Relaxed surfaces of CuNi3Zn4 (Pmm2)

Miller indices refer to the conventional cell with roughly a = 4.2 Å, b = 5.3 Å, c = 4.3 Å. A slab's termination, or an adsorbate's site, needn't be the most stable one. Unless it was free, the lattice is the bulk crystal's, which may come from another functional.

A (001) slab (3 Cu, 9 Ni and 12 Zn atoms), relaxed in r2SCAN with the first 8 atoms held:
24
Lattice="4.1579 0 0 0 5.3059 0 0 0 25.2393" pbc="T T F"
Zn 0 1.345 11.344
Zn 0 3.961 11.344
Ni 2.079 0 11.774
Ni 2.079 2.653 11.781
Cu 0 0 13.44
Ni 0 2.653 13.453
Zn 2.079 1.343 13.896
Zn 2.079 3.963 13.896
Zn 0 1.335 7.034
Zn 0 3.971 7.034
Ni 2.079 0 7.559
Ni 2.079 2.653 7.567
Cu 0 0 9.165
Ni 0 2.653 9.176
Zn 2.079 1.341 9.638
Zn 2.079 3.964 9.638
Zn 0 1.334 15.616
Zn 0 3.972 15.616
Ni 2.079 0 16.047
Ni 2.079 2.653 16.015
Ni 0 2.653 17.674
Cu 0 0 17.75
Zn 2.079 1.36 18.151
Zn 2.079 3.946 18.151

A (100) slab (3 Cu, 9 Ni and 12 Zn atoms), relaxed in r2SCAN with the first 8 atoms held:
24
Lattice="4.2736 0 0 0 5.3059 0 0 0 24.5346" pbc="T T F"
Cu 0.824 0 11.228
Zn 3.001 1.345 11.228
Ni 0.837 2.653 11.228
Zn 3.001 3.961 11.228
Ni 3.432 0 13.307
Zn 1.28 1.343 13.307
Ni 3.439 2.653 13.307
Zn 1.28 3.963 13.307
Zn 2.92 1.354 6.986
Zn 2.92 3.952 6.986
Cu 0.783 0 7.103
Ni 0.787 2.653 7.193
Ni 3.35 0 9.114
Ni 3.346 2.653 9.127
Zn 1.206 1.337 9.176
Zn 1.206 3.969 9.176
Zn 3.09 1.344 15.344
Zn 3.09 3.961 15.344
Cu 0.931 0 15.439
Ni 0.95 2.653 15.444
Ni 3.444 0 17.336
Ni 3.45 2.653 17.339
Zn 1.318 1.332 17.607
Zn 1.318 3.974 17.607

A (121) slab (6 Cu, 18 Ni and 24 Zn atoms), relaxed in r2SCAN with the first 16 atoms held:
48
Lattice="5.9625 0 0 -0.1637 7.9798 0 0 0 24.2715" pbc="T T F"
Ni 0.6 1.328 11.039
Zn 5.051 3.296 11.038
Cu 3.49 5.325 11.033
Zn 1.988 7.311 11.066
Zn 2.367 3.081 11.232
Ni 3.915 1.086 11.255
Ni 0.846 5.079 11.251
Zn 5.266 7.093 11.257
Zn 2.151 1.07 13.02
Cu 0.59 3.099 13.015
Zn 5.051 5.085 13.048
Ni 3.5 7.082 13.021
Zn 5.43 0.855 13.214
Ni 3.909 2.853 13.233
Zn 2.367 4.867 13.238
Ni 0.851 6.84 13.236
Zn 4.927 7.719 7.002
Cu 3.465 1.73 7.148
Zn 1.986 3.776 7.05
Zn 2.191 7.464 7.123
Zn 5.279 3.516 7.192
Ni 0.413 5.721 7.23
Ni 0.886 1.529 7.403
Ni 3.79 5.536 7.401
Ni 3.514 3.526 9.025
Cu 0.444 7.53 9.04
Zn 5.054 1.53 9.078
Zn 1.999 5.497 9.069
Zn 2.375 1.308 9.311
Ni 0.851 3.296 9.28
Zn 5.266 5.27 9.302
Ni 3.746 7.29 9.267
Cu 3.662 0.868 15.013
Zn 2.174 2.897 14.973
Ni 0.612 4.857 15.038
Zn 5.085 6.863 14.964
Ni 0.98 0.688 15.245
Zn 5.382 2.694 15.202
Ni 3.88 4.686 15.213
Zn 2.308 6.662 15.192
Ni 3.618 2.672 16.895
Ni 1.007 2.556 17.018
Ni 3.897 6.557 17.01
Cu 0.547 6.678 16.969
Zn 2.207 4.701 17.108
Zn 5.226 0.765 17.17
Zn 5.324 4.467 17.228
Zn 2.478 0.533 17.277

A (021) slab (5 Cu, 15 Ni and 20 Zn atoms), relaxed in r2SCAN with the first 16 atoms held:
40
Lattice="4.1579 0 0 0 10.0602 0 0 0 24.0939" pbc="T T F"
Cu 0 0.7 10.225
Zn 0 3.26 10.23
Ni 0 5.742 10.232
Zn 0 8.27 10.262
Zn 2.079 0.379 11.606
Ni 2.079 2.916 11.6
Zn 2.079 5.427 11.578
Ni 2.079 7.952 11.604
Zn 0 1.841 12.516
Cu 0 4.331 12.478
Zn 0 6.89 12.484
Ni 0 9.373 12.486
Zn 2.079 9.058 13.832
Ni 2.079 1.523 13.858
Zn 2.079 4.01 13.86
Ni 2.079 6.547 13.854
Zn 2.079 3.195 7.109
Zn 2.079 8.256 7.091
Ni 2.079 0.74 7.339
Ni 2.079 5.764 7.314
Zn 0 9.684 7.839
Zn 0 4.606 7.879
Cu 0 7.087 7.904
Ni 0 2.095 7.979
Ni 2.079 4.335 9.347
Zn 2.079 1.846 9.404
Zn 2.079 6.855 9.407
Ni 2.079 9.36 9.354
Zn 0 0.437 14.696
Zn 0 5.442 14.694
Cu 0 7.959 14.727
Ni 0 2.942 14.772
Ni 2.079 0.116 16.093
Ni 2.079 5.162 16.096
Zn 2.079 2.62 16.198
Zn 2.079 7.642 16.299
Ni 0 6.52 16.77
Cu 0 1.47 16.87
Zn 0 4.098 16.989
Zn 0 9.063 17.018

A (001) slab (2 Cu, 6 Ni and 8 Zn atoms), relaxed in RPBE with the first 8 atoms held:
16
Lattice="4.265 0 0 0 5.4235 0 0 0 21.198" pbc="T T F"
Zn 0 1.367 5.779
Zn 0 4.057 5.779
Ni 2.132 0 6.337
Ni 2.132 2.712 6.346
Cu 0 0 7.972
Ni 0 2.712 7.989
Zn 2.132 1.374 8.475
Zn 2.132 4.049 8.475
Zn 0 1.366 10.212
Zn 0 4.057 10.212
Ni 2.132 0 10.684
Ni 2.132 2.712 10.656
Ni 0 2.712 12.331
Cu 0 0 12.416
Zn 2.132 1.389 12.851
Zn 2.132 4.034 12.851

A (001) slab with H added as an adsorbate (4 Cu, 1 H, 12 Ni and 16 Zn atoms), relaxed in RPBE with the first 16 atoms held:
33
Lattice="4.265 5.4235 0 -4.265 5.4235 0 0 0 21.198" pbc="T T F"
Zn -2.132 4.039 5.823
Zn 2.132 4.039 5.823
Zn -2.132 6.808 5.823
Zn 2.132 6.808 5.823
Cu 0 0 6.273
Ni 0 2.712 6.344
Cu 0 5.424 6.273
Ni 0 8.135 6.344
Ni -2.132 2.712 7.994
Ni 2.132 2.712 7.994
Ni -2.132 5.424 8.004
Ni 2.132 5.424 8.004
Zn 0 1.377 8.475
Zn 0 4.047 8.475
Zn 0 6.801 8.475
Zn 0 9.47 8.475
Zn -2.132 4.053 10.205
Zn 2.132 4.054 10.197
Zn -2.132 6.78 10.206
Zn 2.132 6.816 10.212
Cu 0 0 10.723
Ni 0.006 2.717 10.713
Cu 0 5.423 10.723
Ni -0.006 8.14 10.713
Ni 2.132 5.452 12.349
Ni -2.132 8.116 12.334
Ni -2.132 2.755 12.404
Ni -2.132 5.403 12.416
Zn -0.003 1.37 12.923
Zn 0.06 4.064 12.918
Zn 0.003 6.794 12.923
Zn -0.06 9.487 12.918
H -2.132 4.076 13.423

A (001) slab with H added as an adsorbate (4 Cu, 1 H, 12 Ni and 16 Zn atoms), relaxed in RPBE with the first 16 atoms held:
33
Lattice="4.265 5.4235 0 -4.265 5.4235 0 0 0 21.198" pbc="T T F"
Zn 0 1.367 5.779
Zn 0 4.057 5.779
Zn 0 6.79 5.779
Zn 0 9.48 5.779
Ni -2.132 2.712 6.346
Ni 2.132 2.712 6.346
Ni -2.132 5.424 6.337
Ni 2.132 5.424 6.337
Cu 0 0 7.972
Ni 0 2.712 7.989
Cu 0 5.424 7.972
Ni 0 8.135 7.989
Zn -2.132 4.049 8.475
Zn 2.132 4.049 8.475
Zn -2.132 6.798 8.475
Zn 2.132 6.798 8.475
Zn -0.008 1.364 10.223
Zn -0.004 4.038 10.248
Zn -0.004 6.794 10.219
Zn -0.006 9.501 10.232
Ni 2.126 2.705 10.646
Ni -2.137 5.432 10.687
Ni 2.119 5.431 10.69
Ni 2.123 8.133 10.653
Ni -0.089 8.164 12.345
Ni -0.09 2.642 12.413
Cu -0.092 5.413 12.44
Cu 4.181 5.441 12.493
Zn -2.214 4.027 12.843
Zn 2.035 4.039 12.836
Zn 1.986 6.814 12.848
Zn -2.169 6.82 12.86
H 0.15 1.491 13.531

A (001) slab with H added as an adsorbate (4 Cu, 1 H, 12 Ni and 16 Zn atoms), relaxed in RPBE with the first 16 atoms held:
33
Lattice="4.265 5.4235 0 -4.265 5.4235 0 0 0 21.198" pbc="T T F"
Zn -2.132 4.039 5.823
Zn 2.132 4.039 5.823
Zn -2.132 6.808 5.823
Zn 2.132 6.808 5.823
Cu 0 0 6.273
Ni 0 2.712 6.344
Cu 0 5.424 6.273
Ni 0 8.135 6.344
Ni -2.132 2.712 7.994
Ni 2.132 2.712 7.994
Ni -2.132 5.424 8.004
Ni 2.132 5.424 8.004
Zn 0 1.377 8.475
Zn 0 4.047 8.475
Zn 0 6.801 8.475
Zn 0 9.47 8.475
Zn -2.152 4.044 10.223
Zn 2.125 4.053 10.19
Zn -2.14 6.794 10.19
Zn 2.113 6.804 10.223
Ni 0 2.712 10.685
Cu -0.037 5.415 10.73
Cu 4.228 5.432 10.73
Ni 0.002 8.135 10.731
Ni 2.027 2.712 12.327
Ni 2.011 5.372 12.351
Ni -2.254 5.475 12.351
Ni 2.029 8.135 12.42
Zn -0.126 1.358 12.919
Zn -0.126 4.066 12.919
Zn -0.11 6.787 12.925
Zn -0.11 9.484 12.925
H -1.422 2.712 13.757

A (001) slab with CH3 added as an adsorbate (1 C, 4 Cu, 3 H, 12 Ni and 16 Zn atoms), relaxed in RPBE with the first 16 atoms held:
36
Lattice="4.265 5.4235 0 -4.265 5.4235 0 0 0 21.198" pbc="T T F"
Zn 0 1.367 5.779
Zn 0 4.057 5.779
Zn 0 6.79 5.779
Zn 0 9.48 5.779
Ni -2.132 2.712 6.346
Ni 2.132 2.712 6.346
Ni -2.132 5.424 6.337
Ni 2.132 5.424 6.337
Cu 0 0 7.972
Ni 0 2.712 7.989
Cu 0 5.424 7.972
Ni 0 8.135 7.989
Zn -2.132 4.049 8.475
Zn 2.132 4.049 8.475
Zn -2.132 6.798 8.475
Zn 2.132 6.798 8.475
Zn -0.002 6.784 10.199
Zn -0.002 9.487 10.199
Zn -0.005 1.398 10.283
Zn -0.005 4.025 10.283
Ni -2.131 8.135 10.64
Ni -2.141 5.422 10.684
Ni 2.124 5.425 10.684
Ni 2.128 8.135 10.654
Ni -0.075 8.135 12.319
Cu -0.076 5.436 12.417
Cu 4.189 5.412 12.417
Ni -0.074 2.712 12.688
Zn -2.247 4.039 12.82
Zn 2.083 4.042 12.812
Zn -2.182 6.805 12.812
Zn 2.018 6.808 12.82
C 0.036 2.712 14.72
H -0.467 1.819 15.114
H 1.061 2.712 15.121
H -0.467 3.605 15.114

A (001) slab with CH3 added as an adsorbate (1 C, 4 Cu, 3 H, 12 Ni and 16 Zn atoms), relaxed in RPBE with the first 16 atoms held:
36
Lattice="4.265 5.4235 0 -4.265 5.4235 0 0 0 21.198" pbc="T T F"
Zn -2.132 4.039 5.823
Zn 2.132 4.039 5.823
Zn -2.132 6.808 5.823
Zn 2.132 6.808 5.823
Cu 0 0 6.273
Ni 0 2.712 6.344
Cu 0 5.424 6.273
Ni 0 8.135 6.344
Ni -2.132 2.712 7.994
Ni 2.132 2.712 7.994
Ni -2.132 5.424 8.004
Ni 2.132 5.424 8.004
Zn 0 1.377 8.475
Zn 0 4.047 8.475
Zn 0 6.801 8.475
Zn 0 9.47 8.475
Zn -2.123 4.053 10.243
Zn 2.132 4.052 10.193
Zn -2.13 6.757 10.227
Zn 2.134 6.841 10.239
Ni 0.009 2.713 10.683
Cu -4.259 5.419 10.692
Cu 0.002 5.428 10.692
Ni -0.003 8.145 10.681
Ni 2.256 5.467 12.338
Ni -2.005 8.095 12.323
Ni -2.018 2.801 12.494
Ni -2.032 5.36 12.505
Zn 0.113 1.39 12.849
Zn 0.254 4.064 12.822
Zn 0.123 6.775 12.85
Zn 0.021 9.483 12.863
C -2.441 4.073 14.334
H -1.88 3.181 14.671
H -1.881 4.961 14.682
H 0.887 9.494 14.921

A (001) slab with CH3 added as an adsorbate (1 C, 4 Cu, 3 H, 12 Ni and 16 Zn atoms), relaxed in RPBE with the first 16 atoms held:
36
Lattice="4.265 5.4235 0 -4.265 5.4235 0 0 0 21.198" pbc="T T F"
Zn -2.132 4.039 5.823
Zn 2.132 4.039 5.823
Zn -2.132 6.808 5.823
Zn 2.132 6.808 5.823
Cu 0 0 6.273
Ni 0 2.712 6.344
Cu 0 5.424 6.273
Ni 0 8.135 6.344
Ni -2.132 2.712 7.994
Ni 2.132 2.712 7.994
Ni -2.132 5.424 8.004
Ni 2.132 5.424 8.004
Zn 0 1.377 8.475
Zn 0 4.047 8.475
Zn 0 6.801 8.475
Zn 0 9.47 8.475
Zn -2.126 4.061 10.186
Zn 2.139 6.787 10.186
Zn 2.14 4.02 10.256
Zn -2.125 6.828 10.257
Ni 0.007 2.712 10.7
Cu -4.258 5.425 10.701
Cu 0.006 5.422 10.701
Ni 0.013 8.135 10.7
Ni -2.13 2.712 12.314
Ni -2.129 5.411 12.345
Ni 2.136 5.437 12.344
Ni -2.123 8.14 12.67
Zn -0.03 1.359 12.876
Zn -0.031 4.065 12.873
Zn 0.036 6.777 12.873
Zn 0.036 9.495 12.873
C -2.059 8.153 14.707
H 1.542 3.507 15.109
H -2.383 7.176 15.089
H -1.056 8.35 15.114

A (001) slab (4 Cu, 12 Ni and 16 Zn atoms), relaxed in RPBE with the first 16 atoms held:
32
Lattice="4.265 5.4235 0 -4.265 5.4235 0 0 0 21.198" pbc="T T F"
Zn 0 1.367 5.779
Zn 0 4.057 5.779
Zn 0 6.79 5.779
Zn 0 9.48 5.779
Ni -2.132 2.712 6.346
Ni 2.132 2.712 6.346
Ni -2.132 5.424 6.337
Ni 2.132 5.424 6.337
Cu 0 0 7.972
Ni 0 2.712 7.989
Cu 0 5.424 7.972
Ni 0 8.135 7.989
Zn -2.132 4.049 8.475
Zn 2.132 4.049 8.475
Zn -2.132 6.798 8.475
Zn 2.132 6.798 8.475
Zn -0.01 1.369 10.217
Zn -0.01 4.055 10.217
Zn -0.01 6.791 10.215
Zn -0.01 9.48 10.215
Ni 2.12 2.712 10.66
Ni -2.144 5.424 10.689
Ni 2.121 5.424 10.689
Ni 2.12 8.135 10.661
Ni -0.041 2.712 12.348
Ni -0.041 8.135 12.342
Cu -0.041 5.424 12.426
Cu 4.224 5.423 12.426
Zn -2.176 4.034 12.869
Zn 2.09 4.034 12.869
Zn -2.175 6.813 12.869
Zn 2.089 6.813 12.869
